Relaxed structures from a DFT study of an adlayer of CH3C on Ni-terminated δ-Ni2Si(100) (axes b < a < c)

They can include metastable forms and reference structures, such as a clean host or a free molecule. Learned potentials proposed many of the starting structures, and made any amorphous part.

A slab (C2H3Ni48Si24), relaxed in rev-vdW-DF2 with the first 32 atoms held:
77
Lattice="10.2355 0 0 -0.551 10.2207 0 0 0 25" pbc="T T F"
Ni 0.311 1.679 6
Ni 7.85 4.234 6
Ni 5.154 6.789 6
Ni 2.457 9.344 6
Ni 4.737 0.949 6.646
Ni 2.041 3.504 6.646
Ni 9.58 6.059 6.646
Ni 6.883 8.614 6.646
Si 9.008 0.055 6.872
Si 6.311 2.61 6.872
Si 3.615 5.165 6.872
Si 0.918 7.72 6.872
Si 2.542 1.332 7.232
Si -0.155 3.887 7.232
Si 7.384 6.443 7.232
Si 4.687 8.998 7.232
Ni 8.507 2.226 7.459
Ni 5.81 4.782 7.459
Ni 3.114 7.337 7.459
Ni 0.417 9.892 7.459
Ni 6.777 0.401 8.104
Ni 4.081 2.956 8.104
Ni 1.384 5.511 8.104
Ni 8.923 8.067 8.104
Ni 0.762 2.154 8.508
Ni 8.3 4.709 8.508
Ni 5.604 7.264 8.508
Ni 2.907 9.819 8.508
Ni 9.268 0.329 9.154
Ni 6.571 2.884 9.154
Ni 3.874 5.439 9.154
Ni 1.178 7.994 9.154
Si 9.837 6.338 9.342
Si 7.141 8.888 9.334
Si 4.997 1.222 9.354
Si 2.307 3.78 9.395
Si 8.736 2.464 9.778
Si 6.053 5.029 9.765
Si 3.341 7.587 9.77
Si 0.642 10.136 9.777
Ni 2.774 1.593 9.937
Ni 0.092 4.139 9.91
Ni 7.622 6.693 9.94
Ni 4.923 9.245 9.941
Ni 7.209 0.845 10.54
Ni 4.5 3.428 10.541
Ni 9.347 8.522 10.541
Ni 1.816 5.94 10.581
Ni 0.331 1.704 11.042
Ni 7.915 4.269 11.021
Ni 2.481 9.409 11.023
Ni 5.194 6.822 11.064
Ni 4.725 0.921 11.588
Ni 9.557 6.056 11.582
Ni 6.873 8.603 11.562
Ni 1.974 3.433 11.687
Si 3.665 5.204 12.063
Si 2.546 1.248 12.244
Ni 8.466 2.196 12.243
Si 9.99 3.878 12.19
Ni 5.856 4.718 12.201
Ni 3.062 7.373 12.187
Ni 0.382 9.864 12.24
Si 6.239 2.495 12.265
Si 7.36 6.447 12.268
Si 0.817 7.663 12.265
Si 4.694 8.975 12.273
Si 8.39 10.211 12.271
Ni 6.757 0.339 12.923
Ni 4.007 2.911 12.924
Ni 1.325 5.463 12.942
Ni 8.864 8.048 12.919
C 2.766 4.241 13.434
C 2.171 4.468 14.79
H 1.286 5.216 14.776
H 1.74 3.549 15.214
H 2.89 4.917 15.491

A slab (C2H3Ni48Si24), relaxed in rev-vdW-DF2 with the first 32 atoms held:
77
Lattice="10.2355 0 0 -0.551 10.2207 0 0 0 25" pbc="T T F"
Ni 0.311 1.679 6
Ni 7.85 4.234 6
Ni 5.154 6.789 6
Ni 2.457 9.344 6
Ni 4.737 0.949 6.646
Ni 2.041 3.504 6.646
Ni 9.58 6.059 6.646
Ni 6.883 8.614 6.646
Si 9.008 0.055 6.872
Si 6.311 2.61 6.872
Si 3.615 5.165 6.872
Si 0.918 7.72 6.872
Si 2.542 1.332 7.232
Si -0.155 3.887 7.232
Si 7.384 6.443 7.232
Si 4.687 8.998 7.232
Ni 8.507 2.226 7.459
Ni 5.81 4.782 7.459
Ni 3.114 7.337 7.459
Ni 0.417 9.892 7.459
Ni 6.777 0.401 8.104
Ni 4.081 2.956 8.104
Ni 1.384 5.511 8.104
Ni 8.923 8.067 8.104
Ni 0.762 2.154 8.508
Ni 8.3 4.709 8.508
Ni 5.604 7.264 8.508
Ni 2.907 9.819 8.508
Ni 9.268 0.329 9.154
Ni 6.571 2.884 9.154
Ni 3.874 5.439 9.154
Ni 1.178 7.994 9.154
Si 9.837 6.338 9.342
Si 7.141 8.888 9.334
Si 4.997 1.222 9.354
Si 2.308 3.78 9.395
Si 8.736 2.464 9.778
Si 6.053 5.029 9.765
Si 3.341 7.588 9.77
Si 0.642 10.136 9.777
Ni 2.774 1.593 9.937
Ni 0.092 4.139 9.91
Ni 7.622 6.693 9.94
Ni 4.923 9.245 9.94
Ni 7.209 0.845 10.54
Ni 4.5 3.428 10.541
Ni 9.347 8.522 10.541
Ni 1.815 5.941 10.581
Ni 0.331 1.704 11.042
Ni 7.914 4.269 11.022
Ni 2.48 9.41 11.023
Ni 5.194 6.823 11.064
Ni 4.725 0.921 11.589
Ni 9.556 6.056 11.581
Ni 6.873 8.603 11.562
Ni 1.974 3.433 11.687
Si 3.665 5.204 12.061
Si 2.545 1.248 12.244
Ni 8.466 2.196 12.244
Si 9.99 3.878 12.189
Ni 5.856 4.719 12.202
Ni 3.062 7.374 12.186
Ni 0.382 9.865 12.241
Si 6.238 2.495 12.266
Si 7.36 6.447 12.269
Si 0.817 7.663 12.264
Si 4.694 8.975 12.273
Si 8.39 10.212 12.271
Ni 6.756 0.339 12.923
Ni 4.006 2.911 12.924
Ni 1.324 5.463 12.941
Ni 8.864 8.048 12.919
C 2.767 4.244 13.433
C 2.17 4.475 14.787
H 1.281 5.219 14.77
H 1.743 3.556 15.216
H 2.886 4.932 15.486

A slab (C2H3Ni48Si24), relaxed in rev-vdW-DF2 with the first 32 atoms held:
77
Lattice="10.2355 0 0 -0.551 10.2207 0 0 0 25" pbc="T T F"
Ni 0.311 1.679 6
Ni 7.85 4.234 6
Ni 5.154 6.789 6
Ni 2.457 9.344 6
Ni 4.737 0.949 6.646
Ni 2.041 3.504 6.646
Ni 9.58 6.059 6.646
Ni 6.883 8.614 6.646
Si 9.008 0.055 6.872
Si 6.311 2.61 6.872
Si 3.615 5.165 6.872
Si 0.918 7.72 6.872
Si 2.542 1.332 7.232
Si -0.155 3.887 7.232
Si 7.384 6.443 7.232
Si 4.687 8.998 7.232
Ni 8.507 2.226 7.459
Ni 5.81 4.782 7.459
Ni 3.114 7.337 7.459
Ni 0.417 9.892 7.459
Ni 6.777 0.401 8.104
Ni 4.081 2.956 8.104
Ni 1.384 5.511 8.104
Ni 8.923 8.067 8.104
Ni 0.762 2.154 8.508
Ni 8.3 4.709 8.508
Ni 5.604 7.264 8.508
Ni 2.907 9.819 8.508
Ni 9.268 0.329 9.154
Ni 6.571 2.884 9.154
Ni 3.874 5.439 9.154
Ni 1.178 7.994 9.154
Si 9.841 6.326 9.341
Si 7.142 8.885 9.336
Si 4.998 1.233 9.374
Si 2.296 3.781 9.353
Si 8.741 2.474 9.762
Si 6.042 5.021 9.794
Si 3.338 7.595 9.779
Si 0.664 10.13 9.781
Ni 2.779 1.583 9.935
Ni 0.071 4.131 9.944
Ni 7.618 6.679 9.928
Ni 4.935 9.272 9.924
Ni 4.48 3.41 10.537
Ni 1.8 5.968 10.541
Ni 9.367 8.48 10.526
Ni 7.221 0.897 10.565
Ni 5.177 6.875 11.009
Ni 2.56 9.434 11.049
Ni 0.295 1.681 11.051
Ni 7.835 4.158 11.103
Ni 4.798 0.974 11.633
Ni 1.972 3.451 11.572
Ni 9.518 5.994 11.567
Ni 6.858 8.578 11.559
Si 8.453 10.152 12.089
Ni 5.698 4.83 12.192
Si 3.466 5.11 12.23
Ni 3.079 7.337 12.215
Ni 0.447 9.825 12.204
Si 2.539 1.309 12.259
Si -0.201 3.838 12.278
Si 7.355 6.403 12.266
Si 0.832 7.602 12.263
Si 4.7 8.99 12.257
Ni 8.517 2.126 12.446
Si 6.217 2.654 12.372
Ni 3.978 2.97 12.902
Ni 1.304 5.451 12.903
Ni 8.883 8.005 12.88
Ni 6.87 0.332 12.977
C 7.181 2.008 13.815
C 7.362 2.299 15.263
H 7.532 3.378 15.426
H 8.223 1.753 15.681
H 6.468 2.013 15.841

A slab (C2H3Ni48Si24), relaxed in rev-vdW-DF2 with the first 32 atoms held:
77
Lattice="10.2355 0 0 -0.551 10.2207 0 0 0 25" pbc="T T F"
Ni 0.311 1.679 6
Ni 7.85 4.234 6
Ni 5.154 6.789 6
Ni 2.457 9.344 6
Ni 4.737 0.949 6.646
Ni 2.041 3.504 6.646
Ni 9.58 6.059 6.646
Ni 6.883 8.614 6.646
Si 9.008 0.055 6.872
Si 6.311 2.61 6.872
Si 3.615 5.165 6.872
Si 0.918 7.72 6.872
Si 2.542 1.332 7.232
Si -0.155 3.887 7.232
Si 7.384 6.443 7.232
Si 4.687 8.998 7.232
Ni 8.507 2.226 7.459
Ni 5.81 4.782 7.459
Ni 3.114 7.337 7.459
Ni 0.417 9.892 7.459
Ni 6.777 0.401 8.104
Ni 4.081 2.956 8.104
Ni 1.384 5.511 8.104
Ni 8.923 8.067 8.104
Ni 0.762 2.154 8.508
Ni 8.3 4.709 8.508
Ni 5.604 7.264 8.508
Ni 2.907 9.819 8.508
Ni 9.268 0.329 9.154
Ni 6.571 2.884 9.154
Ni 3.874 5.439 9.154
Ni 1.178 7.994 9.154
Si 2.303 3.778 9.307
Si 9.845 6.339 9.344
Si 7.142 8.89 9.307
Si 5.001 1.227 9.387
Si 8.713 2.486 9.79
Si 6.058 5.002 9.79
Si 3.343 7.579 9.786
Si 0.646 10.134 9.786
Ni 2.774 1.58 9.925
Ni 0.076 4.139 9.911
Ni 7.623 6.686 9.911
Ni 4.923 9.243 9.925
Ni 7.19 0.862 10.544
Ni 4.519 3.393 10.544
Ni 1.803 5.962 10.529
Ni 9.35 8.509 10.529
Ni 2.499 9.388 11.029
Ni 0.273 1.7 11.071
Ni 7.932 4.32 11.134
Ni 5.176 6.753 11.07
Ni 2.021 3.484 11.516
Ni 6.864 8.593 11.516
Ni 4.679 0.887 11.627
Ni 9.596 6.076 11.58
Si 8.96 0.01 12.173
Si 2.462 1.326 12.24
Si -0.111 3.867 12.221
Si 3.572 5.115 12.172
Si 7.362 6.485 12.221
Ni 3.061 7.317 12.221
Si 4.685 8.918 12.24
Ni 0.4 9.838 12.221
Ni 8.416 2.248 12.274
Ni 5.837 4.693 12.274
Si 0.838 7.635 12.365
Si 6.067 2.353 12.586
Ni 6.773 0.253 12.918
Ni 3.933 2.945 12.918
Ni 1.387 5.449 12.901
Ni 8.86 8.066 12.902
C 7.335 3.69 13.04
C 7.738 4.113 14.445
H 8.503 4.908 14.407
H 8.162 3.271 15.016
H 6.879 4.506 15.012

A slab (C2H3Ni48Si24), relaxed in rev-vdW-DF2 with the first 32 atoms held:
77
Lattice="10.2355 0 0 -0.551 10.2207 0 0 0 25" pbc="T T F"
Ni 0.311 1.679 6
Ni 7.85 4.234 6
Ni 5.154 6.789 6
Ni 2.457 9.344 6
Ni 4.737 0.949 6.646
Ni 2.041 3.504 6.646
Ni 9.58 6.059 6.646
Ni 6.883 8.614 6.646
Si 9.008 0.055 6.872
Si 6.311 2.61 6.872
Si 3.615 5.165 6.872
Si 0.918 7.72 6.872
Si 2.542 1.332 7.232
Si -0.155 3.887 7.232
Si 7.384 6.443 7.232
Si 4.687 8.998 7.232
Ni 8.507 2.226 7.459
Ni 5.81 4.782 7.459
Ni 3.114 7.337 7.459
Ni 0.417 9.892 7.459
Ni 6.777 0.401 8.104
Ni 4.081 2.956 8.104
Ni 1.384 5.511 8.104
Ni 8.923 8.067 8.104
Ni 0.762 2.154 8.508
Ni 8.3 4.709 8.508
Ni 5.604 7.264 8.508
Ni 2.907 9.819 8.508
Ni 9.268 0.329 9.154
Ni 6.571 2.884 9.154
Ni 3.874 5.439 9.154
Ni 1.178 7.994 9.154
Si 9.838 6.329 9.348
Si 7.143 8.89 9.349
Si 4.993 1.226 9.369
Si 2.304 3.776 9.422
Si 8.738 2.465 9.785
Si 6.041 5.028 9.774
Si 3.338 7.587 9.78
Si 0.638 10.128 9.778
Ni 0.092 4.134 9.946
Ni 7.61 6.684 9.926
Ni 4.926 9.251 9.92
Ni 2.778 1.593 9.967
Ni 7.187 0.855 10.546
Ni 4.504 3.416 10.533
Ni 1.824 5.93 10.545
Ni 9.313 8.475 10.516
Ni 0.362 1.725 11.014
Ni 7.91 4.272 11.027
Ni 5.183 6.856 11.035
Ni 2.51 9.408 11.029
Ni 4.703 0.998 11.618
Ni 9.56 6.046 11.583
Ni 6.853 8.607 11.579
Ni 2.025 3.458 11.764
Si 3.595 5.205 12.126
Si 2.458 1.137 12.247
Ni 8.512 2.197 12.22
Ni 5.825 4.783 12.178
Ni 3.07 7.371 12.222
Ni 0.322 9.79 12.154
Si 6.302 2.568 12.267
Si -0.193 3.896 12.267
Si 7.371 6.448 12.262
Si 0.827 7.635 12.331
Si 4.665 9.032 12.255
Si 8.368 10.204 12.314
Ni 6.742 0.388 12.913
Ni 4.14 3.101 12.934
Ni 1.363 5.511 12.913
Ni 8.864 8.028 12.916
C 2.52 2.421 13.52
H 0.821 2.37 14.831
C 1.91 2.564 14.871
H 2.062 3.566 15.303
H 2.347 1.823 15.564

A slab (C4H6Ni48Si24), relaxed in rev-vdW-DF2 with the first 32 atoms held:
82
Lattice="10.2355 0 0 -0.551 10.2207 0 0 0 25" pbc="T T F"
Ni 0.311 1.679 6
Ni 7.85 4.234 6
Ni 5.154 6.789 6
Ni 2.457 9.344 6
Ni 4.737 0.949 6.646
Ni 2.041 3.504 6.646
Ni 9.58 6.059 6.646
Ni 6.883 8.614 6.646
Si 9.008 0.055 6.872
Si 6.311 2.61 6.872
Si 3.615 5.165 6.872
Si 0.918 7.72 6.872
Si 2.542 1.332 7.232
Si -0.155 3.887 7.232
Si 7.384 6.443 7.232
Si 4.687 8.998 7.232
Ni 8.507 2.226 7.459
Ni 5.81 4.782 7.459
Ni 3.114 7.337 7.459
Ni 0.417 9.892 7.459
Ni 6.777 0.401 8.104
Ni 4.081 2.956 8.104
Ni 1.384 5.511 8.104
Ni 8.923 8.067 8.104
Ni 0.762 2.154 8.508
Ni 8.3 4.709 8.508
Ni 5.604 7.264 8.508
Ni 2.907 9.819 8.508
Ni 9.268 0.329 9.154
Ni 6.571 2.884 9.154
Ni 3.874 5.439 9.154
Ni 1.178 7.994 9.154
Si 2.297 3.774 9.345
Si 7.145 8.891 9.332
Si 4.998 1.229 9.381
Si 9.845 6.335 9.381
Si 8.742 2.472 9.763
Si 6.05 5.035 9.758
Si 3.353 7.589 9.758
Si 0.65 10.14 9.763
Ni 2.791 1.579 9.944
Ni 0.078 4.149 9.944
Ni 7.633 6.699 9.916
Ni 4.93 9.26 9.916
Ni 4.542 3.4 10.542
Ni 1.802 5.996 10.542
Ni 7.185 0.87 10.585
Ni 9.369 8.499 10.585
Ni 0.355 1.726 11.009
Ni 5.206 6.845 11.008
Ni 7.869 4.261 11.061
Ni 2.483 9.365 11.061
Ni 2.029 3.491 11.58
Ni 6.885 8.616 11.578
Ni 4.682 0.895 11.667
Ni 9.529 6.001 11.667
Si 6.335 2.653 12.095
Si 0.96 7.746 12.095
Si 2.468 1.335 12.249
Ni 8.528 2.181 12.223
Si -0.148 3.814 12.249
Ni 5.743 4.808 12.232
Si 3.519 5.064 12.2
Si 7.308 6.435 12.19
Ni 3.143 7.271 12.232
Si 4.684 8.922 12.19
Ni 0.37 9.911 12.223
Si 8.38 10.195 12.236
Ni 4.042 2.872 12.933
Ni 1.302 5.468 12.933
Ni 6.711 0.355 12.95
Ni 8.881 7.998 12.95
C 5.408 1.701 13.469
C 0.059 6.769 13.469
H 6.468 0.278 14.807
C 5.659 1.102 14.821
C 9.683 6.988 14.821
H 8.817 7.751 14.807
H 4.763 0.605 15.222
H 9.236 6.066 15.223
H 6.039 1.845 15.537
H 0.17 7.407 15.537

A slab (C4H6Ni48Si24), relaxed in rev-vdW-DF2 with the first 32 atoms held:
82
Lattice="10.2355 0 0 -0.551 10.2207 0 0 0 25" pbc="T T F"
Ni 0.311 1.679 6
Ni 7.85 4.234 6
Ni 5.154 6.789 6
Ni 2.457 9.344 6
Ni 4.737 0.949 6.646
Ni 2.041 3.504 6.646
Ni 9.58 6.059 6.646
Ni 6.883 8.614 6.646
Si 9.008 0.055 6.872
Si 6.311 2.61 6.872
Si 3.615 5.165 6.872
Si 0.918 7.72 6.872
Si 2.542 1.332 7.232
Si -0.155 3.887 7.232
Si 7.384 6.443 7.232
Si 4.687 8.998 7.232
Ni 8.507 2.226 7.459
Ni 5.81 4.782 7.459
Ni 3.114 7.337 7.459
Ni 0.417 9.892 7.459
Ni 6.777 0.401 8.104
Ni 4.081 2.956 8.104
Ni 1.384 5.511 8.104
Ni 8.923 8.067 8.104
Ni 0.762 2.154 8.508
Ni 8.3 4.709 8.508
Ni 5.604 7.264 8.508
Ni 2.907 9.819 8.508
Ni 9.268 0.329 9.154
Ni 6.571 2.884 9.154
Ni 3.874 5.439 9.154
Ni 1.178 7.994 9.154
Si 4.993 1.226 9.339
Si 9.836 6.337 9.339
Si 2.306 3.78 9.381
Si 7.148 8.89 9.381
Si 8.738 2.473 9.763
Si 6.05 5.035 9.758
Si 3.345 7.583 9.764
Si 0.657 10.145 9.758
Ni 2.778 1.596 9.945
Ni 0.091 4.14 9.914
Ni 7.621 6.706 9.945
Ni 4.933 9.25 9.914
Ni 4.503 3.441 10.546
Ni 9.345 8.551 10.546
Ni 7.222 0.829 10.582
Ni 1.828 5.939 10.582
Ni 7.896 4.287 11.011
Ni 2.502 9.397 11.011
Ni 0.335 1.698 11.062
Ni 5.178 6.808 11.063
Ni 4.728 0.946 11.58
Ni 9.57 6.056 11.58
Ni 1.987 3.448 11.666
Ni 6.83 8.558 11.666
Si 9.043 0.082 12.101
Si 3.65 5.193 12.102
Si 2.546 1.262 12.246
Ni 8.447 2.245 12.222
Si 6.218 2.522 12.224
Si 10.002 3.88 12.19
Ni 5.837 4.726 12.237
Si 7.388 6.373 12.246
Ni 3.054 7.356 12.222
Si 0.824 7.632 12.224
Si 4.609 8.991 12.19
Ni 0.444 9.836 12.237
Ni 3.994 2.919 12.934
Ni 8.837 8.029 12.934
Ni 6.727 0.335 12.952
Ni 1.334 5.445 12.951
C 2.749 4.217 13.476
C 7.592 9.328 13.476
H 6.65 0.088 14.801
C 2.125 4.436 14.822
H 1.256 5.197 14.801
C 6.969 9.548 14.822
H 1.676 3.515 15.222
H 6.521 8.627 15.224
H 2.841 4.859 15.543
H 7.685 9.973 15.542

A slab (C4H6Ni48Si24), relaxed in rev-vdW-DF2 with the first 32 atoms held:
82
Lattice="10.2355 0 0 -0.551 10.2207 0 0 0 25" pbc="T T F"
Ni 0.311 1.679 6
Ni 7.85 4.234 6
Ni 5.154 6.789 6
Ni 2.457 9.344 6
Ni 4.737 0.949 6.646
Ni 2.041 3.504 6.646
Ni 9.58 6.059 6.646
Ni 6.883 8.614 6.646
Si 9.008 0.055 6.872
Si 6.311 2.61 6.872
Si 3.615 5.165 6.872
Si 0.918 7.72 6.872
Si 2.542 1.332 7.232
Si -0.155 3.887 7.232
Si 7.384 6.443 7.232
Si 4.687 8.998 7.232
Ni 8.507 2.226 7.459
Ni 5.81 4.782 7.459
Ni 3.114 7.337 7.459
Ni 0.417 9.892 7.459
Ni 6.777 0.401 8.104
Ni 4.081 2.956 8.104
Ni 1.384 5.511 8.104
Ni 8.923 8.067 8.104
Ni 0.762 2.154 8.508
Ni 8.3 4.709 8.508
Ni 5.604 7.264 8.508
Ni 2.907 9.819 8.508
Ni 9.268 0.329 9.154
Ni 6.571 2.884 9.154
Ni 3.874 5.439 9.154
Ni 1.178 7.994 9.154
Si 9.834 6.336 9.325
Si 7.146 8.883 9.325
Si 4.997 1.228 9.398
Si 2.305 3.778 9.397
Si 6.061 5.046 9.743
Si 8.754 2.465 9.762
Si 3.339 7.596 9.762
Si 0.651 10.139 9.763
Ni 2.795 1.599 9.945
Ni 0.093 4.143 9.913
Ni 4.929 9.259 9.914
Ni 7.623 6.695 9.951
Ni 9.357 8.524 10.539
Ni 7.194 0.858 10.581
Ni 4.528 3.428 10.557
Ni 1.818 5.951 10.581
Ni 0.376 1.7 11.024
Ni 7.914 4.261 11.04
Ni 5.178 6.854 11.041
Ni 2.473 9.409 11.024
Ni 9.567 6.07 11.562
Ni 6.894 8.602 11.562
Ni 4.687 0.892 11.702
Ni 1.987 3.453 11.703
Si 6.356 2.633 12.041
Si 3.637 5.211 12.04
Si 2.481 1.269 12.236
Ni 8.545 2.169 12.211
Si 9.996 3.901 12.197
Ni 5.83 4.801 12.168
Ni 3.054 7.371 12.211
Si 4.706 8.914 12.198
Si 7.389 6.448 12.282
Si 0.824 7.667 12.251
Ni 0.384 9.858 12.252
Si 8.408 10.178 12.251
Ni 8.891 8.034 12.934
Ni 6.748 0.319 12.953
Ni 4.005 2.876 13.016
Ni 1.303 5.479 12.954
C 5.456 1.706 13.421
C 2.759 4.263 13.42
H 6.496 0.277 14.773
C 5.702 1.124 14.78
C 2.17 4.48 14.781
H 1.285 5.231 14.776
H 4.804 0.648 15.201
H 1.74 3.56 15.203
H 6.112 1.866 15.482
H 2.892 4.927 15.481

A slab (C4H6Ni48Si24), relaxed in rev-vdW-DF2 with the first 32 atoms held:
82
Lattice="10.2355 0 0 -0.551 10.2207 0 0 0 25" pbc="T T F"
Ni 0.311 1.679 6
Ni 7.85 4.234 6
Ni 5.154 6.789 6
Ni 2.457 9.344 6
Ni 4.737 0.949 6.646
Ni 2.041 3.504 6.646
Ni 9.58 6.059 6.646
Ni 6.883 8.614 6.646
Si 9.008 0.055 6.872
Si 6.311 2.61 6.872
Si 3.615 5.165 6.872
Si 0.918 7.72 6.872
Si 2.542 1.332 7.232
Si -0.155 3.887 7.232
Si 7.384 6.443 7.232
Si 4.687 8.998 7.232
Ni 8.507 2.226 7.459
Ni 5.81 4.782 7.459
Ni 3.114 7.337 7.459
Ni 0.417 9.892 7.459
Ni 6.777 0.401 8.104
Ni 4.081 2.956 8.104
Ni 1.384 5.511 8.104
Ni 8.923 8.067 8.104
Ni 0.762 2.154 8.508
Ni 8.3 4.709 8.508
Ni 5.604 7.264 8.508
Ni 2.907 9.819 8.508
Ni 9.268 0.329 9.154
Ni 6.571 2.884 9.154
Ni 3.874 5.439 9.154
Ni 1.178 7.994 9.154
Si 4.996 1.222 9.349
Si 9.835 6.339 9.341
Si 2.306 3.779 9.381
Si 7.147 8.892 9.383
Si 8.743 2.471 9.765
Si 6.05 5.034 9.759
Si 3.345 7.583 9.765
Si 0.651 10.143 9.765
Ni 2.776 1.593 9.946
Ni 0.091 4.14 9.915
Ni 7.62 6.705 9.943
Ni 4.934 9.246 9.931
Ni 4.5 3.438 10.542
Ni 9.338 8.553 10.547
Ni 7.236 0.837 10.552
Ni 1.825 5.938 10.582
Ni 7.897 4.277 11.011
Ni 2.495 9.394 11.01
Ni 0.321 1.687 11.073
Ni 5.18 6.809 11.066
Ni 4.725 0.932 11.587
Ni 9.565 6.054 11.582
Ni 1.98 3.438 11.665
Ni 6.836 8.566 11.66
Si 3.65 5.189 12.093
Si 9.033 0.079 12.221
Si 2.54 1.252 12.249
Ni 8.436 2.237 12.242
Si 6.212 2.509 12.213
Si 9.994 3.872 12.189
Ni 5.837 4.718 12.231
Si 7.383 6.372 12.241
Ni 3.054 7.354 12.217
Si 0.823 7.628 12.224
Si 4.615 8.988 12.223
Ni 0.434 9.83 12.245
Ni 6.752 0.311 12.92
Ni 3.991 2.911 12.929
Ni 1.331 5.44 12.947
Ni 8.83 8.04 12.922
C 2.746 4.211 13.464
C 7.547 9.302 13.562
C 2.126 4.433 14.81
H 1.254 5.194 14.789
C 7.161 9.196 15.018
H 1.677 3.513 15.214
H 6.731 8.204 15.229
H 6.405 9.951 15.321
H 2.841 4.861 15.529
H 8.041 9.341 15.668

A slab (C6H9Ni48Si24), relaxed in rev-vdW-DF2 with the first 32 atoms held:
87
Lattice="10.2355 0 0 -0.551 10.2207 0 0 0 25" pbc="T T F"
Ni 0.311 1.679 6
Ni 7.85 4.234 6
Ni 5.154 6.789 6
Ni 2.457 9.344 6
Ni 4.737 0.949 6.646
Ni 2.041 3.504 6.646
Ni 9.58 6.059 6.646
Ni 6.883 8.614 6.646
Si 9.008 0.055 6.872
Si 6.311 2.61 6.872
Si 3.615 5.165 6.872
Si 0.918 7.72 6.872
Si 2.542 1.332 7.232
Si -0.155 3.887 7.232
Si 7.384 6.443 7.232
Si 4.687 8.998 7.232
Ni 8.507 2.226 7.459
Ni 5.81 4.782 7.459
Ni 3.114 7.337 7.459
Ni 0.417 9.892 7.459
Ni 6.777 0.401 8.104
Ni 4.081 2.956 8.104
Ni 1.384 5.511 8.104
Ni 8.923 8.067 8.104
Ni 0.762 2.154 8.508
Ni 8.3 4.709 8.508
Ni 5.604 7.264 8.508
Ni 2.907 9.819 8.508
Ni 9.268 0.329 9.154
Ni 6.571 2.884 9.154
Ni 3.874 5.439 9.154
Ni 1.178 7.994 9.154
Si 2.301 3.778 9.315
Si 5.007 1.227 9.36
Si 9.843 6.343 9.36
Si 7.148 8.894 9.36
Si 8.754 2.461 9.767
Si 6.055 5.033 9.759
Si 3.351 7.595 9.759
Si 0.637 10.151 9.768
Ni 2.792 1.583 9.905
Ni 0.082 4.151 9.905
Ni 7.633 6.7 9.916
Ni 4.931 9.261 9.916
Ni 4.55 3.393 10.537
Ni 1.795 6.003 10.537
Ni 7.213 0.856 10.604
Ni 9.353 8.526 10.603
Ni 5.189 6.826 11.014
Ni 0.375 1.747 11.059
Ni 7.869 4.217 11.075
Ni 2.44 9.362 11.074
Ni 2.047 3.51 11.54
Ni 4.686 0.915 11.622
Ni 9.549 6.005 11.622
Ni 6.84 8.569 11.61
Si 6.341 2.638 12.099
Si 0.944 7.752 12.097
Si 2.512 1.333 12.19
Si -0.152 3.858 12.19
Ni 5.742 4.787 12.237
Si 3.53 5.075 12.17
Si 7.32 6.384 12.183
Ni 3.123 7.269 12.237
Si 4.632 8.931 12.182
Ni 8.565 2.162 12.271
Ni 0.349 9.947 12.269
Si 8.246 10.053 12.455
Ni 4.019 2.879 12.927
Ni 1.31 5.446 12.926
Ni 6.631 0.343 12.97
Ni 8.874 7.918 12.97
C 10.014 1.117 13.067
C 5.382 1.742 13.484
C 0.101 6.745 13.484
C 0.164 1.522 14.48
H 0.929 2.319 14.469
H 6.437 0.291 14.807
C 5.64 1.134 14.829
C 9.718 6.971 14.83
H 8.835 7.721 14.808
H 0.58 0.671 15.045
H 9.53 1.906 15.041
H 4.743 0.654 15.248
H 9.287 6.049 15.249
H 6.049 1.868 15.541
H 0.194 7.418 15.541

A slab (C6H9Ni48Si24), relaxed in rev-vdW-DF2 with the first 32 atoms held:
87
Lattice="10.2355 0 0 -0.551 10.2207 0 0 0 25" pbc="T T F"
Ni 0.311 1.679 6
Ni 7.85 4.234 6
Ni 5.154 6.789 6
Ni 2.457 9.344 6
Ni 4.737 0.949 6.646
Ni 2.041 3.504 6.646
Ni 9.58 6.059 6.646
Ni 6.883 8.614 6.646
Si 9.008 0.055 6.872
Si 6.311 2.61 6.872
Si 3.615 5.165 6.872
Si 0.918 7.72 6.872
Si 2.542 1.332 7.232
Si -0.155 3.887 7.232
Si 7.384 6.443 7.232
Si 4.687 8.998 7.232
Ni 8.507 2.226 7.459
Ni 5.81 4.782 7.459
Ni 3.114 7.337 7.459
Ni 0.417 9.892 7.459
Ni 6.777 0.401 8.104
Ni 4.081 2.956 8.104
Ni 1.384 5.511 8.104
Ni 8.923 8.067 8.104
Ni 0.762 2.154 8.508
Ni 8.3 4.709 8.508
Ni 5.604 7.264 8.508
Ni 2.907 9.819 8.508
Ni 9.268 0.329 9.154
Ni 6.571 2.884 9.154
Ni 3.874 5.439 9.154
Ni 1.178 7.994 9.154
Si 9.839 6.34 9.31
Si 4.997 1.23 9.367
Si 2.315 3.778 9.363
Si 7.146 8.899 9.363
Si 8.725 2.483 9.769
Si 6.061 5.021 9.762
Si 3.351 7.581 9.763
Si 0.658 10.148 9.758
Ni 2.78 1.596 9.946
Ni 0.093 4.143 9.874
Ni 7.623 6.707 9.907
Ni 4.934 9.252 9.914
Ni 9.336 8.558 10.54
Ni 7.208 0.85 10.6
Ni 4.517 3.435 10.563
Ni 1.834 5.934 10.576
Ni 2.497 9.385 11.014
Ni 0.299 1.69 11.072
Ni 7.907 4.302 11.068
Ni 5.177 6.764 11.076
Ni 9.584 6.069 11.539
Ni 4.701 0.911 11.61
Ni 1.989 3.464 11.628
Ni 6.846 8.563 11.628
Si 9.035 0.079 12.106
Si -0.192 3.874 12.13
Si 3.648 5.18 12.121
Si 2.5 1.265 12.237
Si 7.38 6.412 12.188
Ni 3.052 7.338 12.222
Si 0.833 7.637 12.186
Si 4.62 8.942 12.182
Ni 0.431 9.828 12.236
Ni 8.435 2.268 12.258
Ni 5.86 4.707 12.285
Si 6.096 2.389 12.489
Ni 1.308 5.448 12.943
Ni 8.845 8.001 12.927
Ni 6.72 0.257 12.982
Ni 3.92 2.899 12.955
C 7.338 3.678 13.052
C 2.714 4.235 13.485
C 7.633 9.298 13.488
H 8.492 4.902 14.432
C 7.745 4.088 14.459
H 6.671 0.049 14.807
C 2.068 4.463 14.818
H 1.202 5.232 14.78
C 7.006 9.519 14.83
H 8.19 3.244 15.014
H 6.882 4.453 15.039
H 1.609 3.547 15.22
H 6.571 8.597 15.245
H 2.771 4.893 15.548
H 7.712 9.967 15.547
